Relaxed surfaces of Sc2SnO (Pnma)

Miller indices refer to the conventional cell with roughly a = 9.9 Å, b = 3.4 Å, c = 9.3 Å. A slab's termination, or an adsorbate's site, needn't be the most stable one. Unless it was free, the lattice is the bulk crystal's, which may come from another functional.

A (001) slab (8 O, 16 Sc and 8 Sn atoms, net moment 1.8 μB), relaxed in r2SCAN with the first 18 atoms held:
32
Lattice="3.4305 0 0 0 9.7845 0 0 0 33.3468" pbc="T T F"
O 2.573 9.653 11.982
Sn 0.858 3.027 12.088
Sc 2.573 5.584 12.773
Sc 2.573 0.726 13.804
Sn 0.858 7.942 14.495
O 2.573 4.784 14.599
Sc 0.858 3.687 15.016
Sc 2.573 6.103 16.204
O 0.858 5.024 16.62
Sn 2.573 1.865 16.727
Sc 0.858 9.093 17.411
Sc 0.858 4.167 18.443
Sn 2.573 6.734 19.133
O 0.858 0.108 19.238
Sc 2.573 1.205 19.655
Sc 0.858 8.573 20.842
O 2.573 9.653 21.258
Sn 0.858 3.027 21.365
Sn 2.573 2.177 7.585
Sc 0.858 9.308 8.184
Sc 0.858 4.135 9.145
Sn 2.573 6.719 9.62
O 0.858 0.129 10.005
Sc 2.573 1.242 10.416
Sc 0.858 8.543 11.544
Sc 2.573 5.541 22.045
Sc 2.573 0.712 23.065
Sn 0.858 7.839 23.75
O 2.573 4.656 23.897
Sc 0.858 3.618 24.339
Sc 2.573 5.943 25.434
O 0.858 4.979 25.916

A (102) slab (12 O, 24 Sc and 12 Sn atoms, net moment 5.6 μB), relaxed in r2SCAN with the first 18 atoms held:
48
Lattice="3.4305 0 0 0 21.6566 0 0 0 27.2872" pbc="T T F"
O 0.858 0.105 11.455
Sc 2.573 6.796 11.641
O 0.858 5.626 11.735
Sc 2.573 11.778 11.93
Sn 0.858 9.175 12.406
Sn 0.858 14.647 12.476
Sn 2.573 18.953 12.904
Sn 2.573 2.727 12.993
Sc 0.858 0.111 13.469
Sc 0.858 5.121 13.749
O 2.573 6.274 13.663
O 2.573 11.838 13.923
Sc 0.858 16.936 14.618
Sc 0.858 11.025 14.769
Sc 2.573 13.717 14.807
Sc 2.573 7.83 14.943
O 0.858 12.92 15.646
Sc 2.573 19.611 15.833
O 0.858 14.72 7.308
Sc 2.573 15.743 7.417
Sc 2.573 20.939 7.871
Sn 0.858 18.162 8.145
Sn 0.858 1.865 8.187
Sn 2.573 6.593 8.671
Sn 2.573 11.412 8.914
Sc 0.858 13.898 9.207
O 2.573 15.103 9.344
Sc 0.858 8.992 9.359
O 2.573 20.667 9.804
Sc 0.858 4.343 10.155
Sc 2.573 0.948 10.613
Sc 0.858 19.892 10.598
Sc 2.573 16.6 10.715
O 0.858 18.439 15.99
Sc 2.573 2.916 16.122
Sn 0.858 0.358 16.544
Sn 0.858 5.571 16.605
Sn 2.573 15.53 17.21
Sn 2.573 10.373 17.323
Sc 0.858 12.896 17.579
Sc 0.858 17.894 17.91
Sc 0.858 8.086 17.965
O 2.573 19.042 18.075
O 2.573 3.014 18.169
Sc 2.573 20.882 18.857
Sc 0.858 2.303 19.002
Sc 2.573 4.892 19.086
O 0.858 4.155 19.887

A (203) slab (16 O, 32 Sc and 16 Sn atoms, net moment 7.6 μB), relaxed in r2SCAN with the first 32 atoms held:
64
Lattice="3.4305 0 0 0 34.7257 0 0 0 24.3216" pbc="T T F"
O 2.573 13.417 10.064
Sc 0.858 18.562 10.139
Sn 2.573 4.261 10.241
O 2.573 7.863 10.478
Sc 0.858 6.729 10.703
Sc 2.573 15.39 10.715
Sc 2.573 26.345 10.707
Sn 2.573 33.585 10.808
Sn 0.858 29.259 10.902
Sc 0.858 1.722 11.029
Sc 0.858 12.713 11.002
Sc 2.573 21.364 11.022
O 0.858 20.214 11.255
Sn 0.858 23.818 11.494
Sc 2.573 9.562 11.56
O 0.858 14.7 11.644
O 2.573 26.645 12.678
Sc 0.858 31.789 12.752
Sn 2.573 17.488 12.854
O 2.573 21.091 13.092
Sc 2.573 4.846 13.321
Sc 0.858 19.956 13.316
Sc 2.573 28.617 13.329
Sn 2.573 12.086 13.422
Sn 0.858 7.76 13.516
Sc 0.858 14.949 13.643
Sc 0.858 25.94 13.616
Sc 2.573 34.591 13.636
O 0.858 33.441 13.869
Sn 0.858 2.32 14.108
Sc 2.573 22.789 14.174
O 0.858 27.927 14.258
O 2.573 0.114 7.406
Sn 2.573 25.776 7.74
Sc 0.858 5.138 7.838
O 2.573 29.451 7.792
Sc 0.858 28.347 8.004
Sc 2.573 2.041 8.107
Sc 2.573 13.418 8.129
Sn 2.573 20.825 8.136
Sn 0.858 16.031 8.18
Sc 0.858 34.18 8.267
O 0.858 7.05 8.454
Sc 2.573 8.205 8.476
Sc 0.858 23.336 8.487
Sn 0.858 10.668 8.802
O 0.858 1.407 9.008
Sc 2.573 30.964 9.066
Sc 0.858 10.366 15.249
O 2.573 5.192 15.328
Sn 2.573 30.647 15.551
Sc 2.573 17.979 15.854
Sc 0.858 33.108 15.869
O 2.573 34.264 15.892
Sc 2.573 7.149 16.057
Sn 2.573 25.292 16.139
Sc 0.858 4.56 16.234
Sn 0.858 20.496 16.206
Sc 0.858 27.903 16.196
Sc 2.573 12.971 16.339
Sc 2.573 1.45 16.504
O 0.858 11.867 16.539
Sn 0.858 15.54 16.605
O 0.858 6.491 16.921

A (103) slab (16 O, 32 Sc and 16 Sn atoms, net moment 8 μB), relaxed in r2SCAN with the first 24 atoms held:
64
Lattice="3.4305 0 0 0 30.7846 0 0 0 25.7446" pbc="T T F"
Sc 2.573 24.398 10.929
Sc 0.858 27.587 11.192
Sn 2.573 10.279 11.251
Sc 0.858 7.622 11.366
Sc 2.573 19.39 11.43
Sn 0.858 16.746 11.547
Sc 2.573 30.249 11.596
Sc 0.858 2.679 11.846
Sc 0.858 12.547 12.326
O 0.858 29.346 12.318
O 2.573 13.702 12.398
Sn 0.858 22.158 12.361
O 0.858 3.992 13.347
Sc 2.573 5.164 13.414
O 2.573 19.178 13.412
Sn 2.573 26.365 13.372
Sc 2.573 15.069 13.877
Sc 0.858 18.258 14.14
Sn 2.573 0.949 14.199
Sc 0.858 29.077 14.314
Sc 2.573 10.06 14.378
Sn 0.858 7.416 14.496
Sc 2.573 20.92 14.545
Sc 0.858 24.134 14.795
O 0.858 22.87 7.303
O 2.573 7.063 7.484
Sn 2.573 14.614 7.498
Sc 2.573 23.864 7.544
Sc 0.858 6.223 8.163
Sn 2.573 19.413 8.405
Sc 0.858 16.931 8.471
Sc 2.573 8.788 8.613
Sn 0.858 26.137 8.591
Sc 2.573 28.78 8.587
Sc 2.573 2.819 8.822
Sc 0.858 12.171 8.794
Sn 0.858 0.457 9.145
Sc 0.858 21.844 9.105
O 0.858 7.949 9.324
O 2.573 23.024 9.383
O 0.858 13.313 10.394
Sn 2.573 5.134 10.51
Sc 2.573 14.503 10.468
O 2.573 28.479 10.507
Sn 0.858 12.558 15.226
O 0.858 20.029 15.227
Sc 0.858 3.199 15.274
O 2.573 4.389 15.344
O 2.573 9.745 16.421
O 0.858 25.485 16.357
Sn 2.573 17.268 16.586
Sc 2.573 26.663 16.644
Sc 2.573 5.531 16.943
Sc 0.858 14.9 16.873
Sc 0.858 8.913 17.135
Sc 0.858 19.726 17.148
Sn 2.573 22.369 17.143
Sc 2.573 0.786 17.275
Sn 0.858 29.089 17.34
Sc 2.573 11.48 17.572
Sn 0.858 3.102 18.247
Sc 0.858 24.636 18.193
O 0.858 10.641 18.256
O 2.573 25.629 18.439

A (201) slab (12 O, 24 Sc and 12 Sn atoms, net moment 0.7 μB), relaxed in r2SCAN with the first 16 atoms held:
48
Lattice="3.4305 0 0 0 20.9756 0 0 0 27.453" pbc="T T F"
Sc 2.573 11.943 11.777
O 2.573 0.371 12.137
Sc 2.573 2.383 12.228
Sn 2.573 5.5 12.584
Sc 2.573 15.22 12.918
Sc 0.858 20.475 12.897
O 2.573 13.185 13.337
Sn 0.858 10.145 13.719
Sn 2.573 18.106 13.727
O 0.858 15.085 14.067
Sc 2.573 7.782 14.533
Sc 0.858 13.042 14.502
Sn 0.858 1.796 14.822
Sc 0.858 4.913 15.164
O 0.858 6.901 15.309
Sc 0.858 16.297 15.676
Sc 2.573 3.594 7.719
O 2.573 13.378 7.664
Sc 0.858 12.462 8.329
Sn 2.573 18.087 8.297
Sc 2.573 15.229 8.443
Sc 2.573 7.211 8.553
O 2.573 5.14 8.896
Sn 2.573 10.12 9.357
Sn 0.858 2.05 9.608
O 0.858 7.037 9.668
Sc 0.858 5.002 10.16
Sc 2.573 20.535 10.163
Sn 0.858 14.298 10.638
Sc 0.858 17.678 10.826
O 0.858 19.69 10.953
Sc 0.858 8.287 11.271
Sc 2.573 19.951 16.159
O 2.573 8.561 16.481
Sc 2.573 10.57 16.604
Sn 2.573 13.95 16.783
Sc 2.573 2.281 17.246
Sc 0.858 7.714 17.273
O 2.573 0.244 17.75
Sn 2.573 5.224 17.81
Sn 0.858 18.138 18.082
O 0.858 2.144 18.511
Sc 0.858 0.08 18.869
Sc 0.858 13.025 18.98
Sn 0.858 10.17 19.128
Sc 2.573 15.79 19.1
Sc 0.858 3.684 19.698
O 0.858 14.875 19.762

A (310) slab (20 O, 40 Sc and 20 Sn atoms, net moment 7.9 μB), relaxed in r2SCAN:
80
Lattice="9.2768 0 0 0 14.2004 0 0 0 27.0251" pbc="T T F"
O 0.985 2.949 7.409
Sn 3.701 0.56 7.67
Sc 0.793 1.036 7.853
Sc 2.727 3.482 8.206
Sc 8.737 3.762 8.458
Sn 5.92 4.649 8.54
O 8.133 1.705 8.643
Sc 6.09 1.834 8.728
Sn 1.072 6.229 8.722
O 3.647 8.712 8.719
Sc 4.03 6.759 9.114
Sc 1.863 9.154 9.406
Sc 7.624 7.164 9.649
O 0.868 0.158 9.655
Sc 5.136 9.605 9.735
Sn 3.563 12.17 9.68
Sn 8.098 10.133 9.832
O 5.697 7.646 10.043
Sc 0.599 12.405 10.28
Sc 2.714 0.839 10.452
Sc 8.595 1.097 10.679
Sc 6.282 12.737 10.864
Sn 1.121 3.589 10.968
O 3.697 6.059 11.005
O 8.208 13.31 11.141
Sc 4.14 4.041 11.395
Sn 5.811 1.537 11.552
Sc 1.872 6.622 11.686
Sc 7.475 4.363 11.797
Sc 5.285 6.968 11.981
Sn 3.541 9.498 12.214
O 0.987 11.87 12.18
O 5.674 4.973 12.413
Sn 8.184 7.345 12.611
Sc 0.564 9.877 12.629
Sc 2.815 12.49 12.787
Sn 1.102 1.17 13.136
Sc 6.451 10.246 13.071
Sc 8.664 12.804 13.147
O 3.65 3.559 13.384
O 8.288 10.81 13.641
Sc 4.025 1.564 13.878
Sn 5.74 13.198 13.889
Sc 1.813 4.122 13.954
Sc 7.454 1.878 14.238
Sc 5.203 4.491 14.396
Sn 3.545 7.023 14.414
O 1.035 9.396 14.612
O 5.626 2.499 14.845
Sn 8.179 4.871 14.811
Sc 0.646 7.401 15.044
Sc 2.837 10.005 15.228
Sc 6.51 7.746 15.339
Sn 1.172 12.832 15.473
Sc 8.779 10.327 15.631
O 3.569 1.058 15.884
O 8.335 8.31 16.02
Sn 5.76 10.779 16.057
Sc 1.643 1.632 16.161
Sc 3.956 13.271 16.346
Sc 7.352 13.53 16.573
Sc 5.237 1.964 16.745
O 1.059 6.723 16.983
Sn 3.46 4.235 17.193
Sn 8.202 2.198 17.345
Sc 0.498 4.763 17.29
O 5.506 0.01 17.37
Sc 2.986 7.204 17.376
Sc 6.502 5.215 17.619
Sc 8.669 7.61 17.911
O 8.285 5.657 18.306
Sn 5.71 8.14 18.303
Sc 1.451 12.534 18.297
O 3.495 12.663 18.382
Sn 1.282 9.72 18.485
Sc 4.099 10.606 18.567
Sc 7.366 10.887 18.819
Sc 5.431 13.332 19.172
Sn 8.34 13.809 19.355
O 5.623 11.419 19.617

A (013) slab (20 O, 40 Sc and 20 Sn atoms, net moment 10.9 μB), relaxed in r2SCAN with the first 32 atoms held:
80
Lattice="9.7845 0 0 0 13.8555 0 0 0 27.1505" pbc="T T F"
O 0.132 3.225 11.456
O 4.76 10.153 11.456
Sc 4.201 2.695 12.044
Sc 0.691 9.623 12.044
Sn 1.842 0.268 12.174
Sn 3.05 7.196 12.174
Sc 1.211 4.778 12.295
Sc 3.681 11.705 12.295
Sc 8.579 6.847 12.562
Sc 6.097 13.775 12.562
Sn 6.757 4.428 12.684
Sn 7.92 11.355 12.684
Sc 9.059 2.005 12.81
Sc 5.618 8.932 12.81
O 5 1.472 13.4
O 9.676 8.4 13.4
O 0.132 5.773 13.753
O 4.76 12.701 13.753
Sc 4.201 5.243 14.341
Sc 0.691 12.171 14.341
Sn 1.842 2.816 14.471
Sn 3.05 9.744 14.471
Sc 3.681 0.398 14.592
Sc 1.211 7.326 14.592
Sc 6.097 2.467 14.859
Sc 8.579 9.395 14.859
Sn 7.92 0.048 14.981
Sn 6.757 6.976 14.981
Sc 9.059 4.553 15.107
Sc 5.618 11.48 15.107
O 5 4.02 15.697
O 9.676 10.948 15.697
Sc 0.695 4.789 7.777
Sc 4.197 11.717 7.777
Sc 8.546 1.709 8.086
Sc 6.131 8.637 8.086
Sn 8.022 6.432 8.163
Sn 6.655 13.36 8.163
O 9.599 3.338 8.737
O 5.078 10.266 8.737
O 0.14 0.728 9.019
O 4.752 7.656 9.019
Sn 3.069 4.471 9.711
Sn 1.824 11.399 9.711
Sc 4.138 0.156 9.911
Sc 0.754 7.084 9.911
Sc 1.141 2.239 10.007
Sc 3.752 9.167 10.007
Sc 5.429 6.236 10.21
Sc 9.248 13.163 10.21
Sc 8.519 4.315 10.284
Sc 6.158 11.242 10.284
Sn 6.788 1.809 10.413
Sn 7.889 8.736 10.413
O 9.657 5.839 11.143
O 5.02 12.767 11.143
O 4.754 1.409 16.01
O 0.138 8.337 16.01
Sn 1.882 5.431 16.746
Sn 3.01 12.359 16.746
Sc 0.53 1.01 16.934
Sc 3.614 2.93 16.871
Sc 4.362 7.938 16.934
Sc 1.279 9.858 16.871
Sc 6.027 5.003 17.146
Sc 8.65 11.93 17.146
Sc 5.649 0.166 17.237
Sc 9.028 7.094 17.237
Sn 7.95 2.766 17.438
Sn 6.726 9.693 17.438
O 5.031 6.515 18.129
O 9.646 13.443 18.129
O 4.699 3.905 18.417
O 0.193 10.833 18.417
Sn 3.131 0.808 18.991
Sn 1.761 7.736 18.991
Sc 3.651 5.538 19.065
Sc 1.241 12.466 19.065
Sc 5.585 2.454 19.374
Sc 9.092 9.382 19.374

A (311) slab (20 O, 40 Sc and 20 Sn atoms, net moment 8.9 μB), relaxed in r2SCAN with the first 30 atoms held:
80
Lattice="9.8908 0 0 3.5695 13.7445 0 0 0 25.8748" pbc="T T F"
Sn 2.413 6.584 10.787
O 8.051 9.077 11.038
Sc 3.421 3.729 11.063
Sc 12.251 9.71 11.275
Sn 11.236 12.896 11.322
Sc 4.926 0.675 11.401
O 3.216 1.729 11.553
O 0.726 0.921 12.031
Sc 8.903 1.935 12.142
Sn 6.168 3.464 12.23
Sc 5.148 6.693 12.316
O 9.351 7.284 12.513
Sc 4.091 12.653 12.509
Sc 8.366 5.487 12.798
Sn 5.101 9.809 12.797
Sn 1.223 4.324 13.078
Sc 7.847 8.626 13.056
O 6.861 6.817 13.328
Sc 2.231 1.469 13.354
Sc 11.061 7.45 13.565
Sn 10.046 10.636 13.613
Sc 7.305 12.159 13.692
O 5.596 13.214 13.844
O 12.996 12.405 14.322
Sc 11.283 13.419 14.432
Sn 4.978 1.205 14.52
Sc 3.958 4.433 14.606
O 8.161 5.024 14.804
Sc 2.902 10.393 14.799
Sn 3.911 7.549 15.087
O 3.062 5.387 7.408
Sn 8.648 7.955 7.571
Sc 11.454 6.636 7.829
O 11.703 11.794 7.881
Sc 3.011 3.447 7.988
Sc 7.399 11.437 8.03
Sn 4.207 0.77 8.106
Sc 10.763 10.008 8.266
Sn 3.692 8.881 8.534
Sc 10.321 13.126 8.478
Sc 4.521 6.033 8.728
O 9.226 11.383 8.702
Sc 3.42 11.962 8.985
Sn 8.816 1.371 9.111
O 4.479 4.023 9.209
Sc 6.251 2.987 9.307
O 1.912 3.155 9.639
Sn 7.456 5.85 9.558
Sc 6.402 8.9 9.883
Sc 10.07 4.159 9.981
Sc 1.742 1.128 10.183
O 10.539 9.605 10.237
Sc 9.559 7.783 10.501
Sn 6.218 12.009 10.575
Sc 9.008 10.892 10.769
Sc 7.205 3.213 15.079
Sn 9.988 2.109 15.287
Sc 6.662 6.331 15.353
O 5.678 4.511 15.615
Sc 4.581 12.994 15.685
Sc 6.152 9.966 15.866
Sc 9.809 5.221 15.969
O 4.414 10.965 16.231
Sn 8.771 8.268 16.267
Sc 9.968 11.139 16.533
O 11.735 10.105 16.657
Sn 7.403 12.746 16.741
Sc 2.904 2.163 16.881
O 6.988 2.736 17.142
Sc 11.699 8.093 17.141
Sn 2.625 5.234 17.339
Sc 5.905 0.985 17.367
Sc 5.457 4.11 17.588
Sc 8.81 2.714 17.832
Sn 12.025 13.369 17.761
Sc 3.31 10.686 17.876
O 4.519 2.32 17.964
Sc 4.763 7.479 18.03
Sn 7.576 6.159 18.276
O 3.277 8.743 18.453

A (211) slab (16 O, 32 Sc and 16 Sn atoms, net moment 6.6 μB), relaxed in r2SCAN with the first 30 atoms held:
64
Lattice="9.8908 0 0 2.3796 11.711 0 0 0 25.3253" pbc="T T F"
Sn 5.101 4.107 10.649
Sc 5.148 0.956 10.787
O 9.351 1.575 10.865
O 5.596 7.651 11.01
Sc 7.847 2.997 11.135
Sc 7.305 6.587 11.067
Sn 10.046 5.078 11.288
Sn 8.548 9.485 11.334
Sc 11.283 7.967 11.547
Sc 10.746 11.579 11.495
O 3.106 6.951 11.637
O 6.861 1.276 11.755
Sc 1.17 1.944 11.864
Sn 3.602 10.494 11.998
Sc 2.902 5.071 12.499
Sc 4.61 7.748 12.827
Sn 3.911 2.339 13.337
Sc 6.338 10.899 13.475
O 10.541 11.518 13.553
O 4.406 5.883 13.698
Sc 6.657 1.229 13.823
Sc 6.115 4.819 13.755
Sn 8.856 3.31 13.976
Sn 7.358 7.717 14.022
Sc 10.093 6.199 14.235
Sc 9.556 9.811 14.184
O 1.916 5.183 14.325
O 8.051 11.219 14.444
Sc 9.871 0.176 14.553
Sn 2.413 8.726 14.686
Sc 7.14 11.4 7.727
O 10.544 3.345 8.115
Sn 6.354 5.741 8.234
O 6.996 9.532 8.192
Sn 9.944 11.394 8.223
Sc 6.299 2.701 8.28
Sc 9.082 4.707 8.494
Sc 8.729 8.634 8.569
Sn 11.125 6.812 8.673
Sc 9.684 1.655 8.843
O 8.102 2.951 9.019
O 4.157 8.713 8.962
Sc 2.495 9.684 9.027
Sc 2.268 3.767 9.126
Sn 2.551 0.639 9.326
Sc 4.072 6.871 9.749
Sc 5.787 9.42 9.883
Sc 1.72 3.408 15.453
Sc 3.446 5.952 15.582
Sn 2.593 0.48 16.005
Sc 5.239 9.053 16.194
Sc 5.001 3.115 16.297
O 9.297 9.853 16.295
O 3.353 4.11 16.371
Sc 7.719 11.149 16.474
Sn 6.28 5.992 16.637
Sc 8.662 4.172 16.741
Sc 8.319 8.096 16.817
Sc 11.093 10.118 17.047
Sn 7.454 1.414 17.084
O 10.397 3.289 17.136
Sn 11.049 7.075 17.089
O 6.858 9.459 17.201
Sc 0.367 1.417 17.596
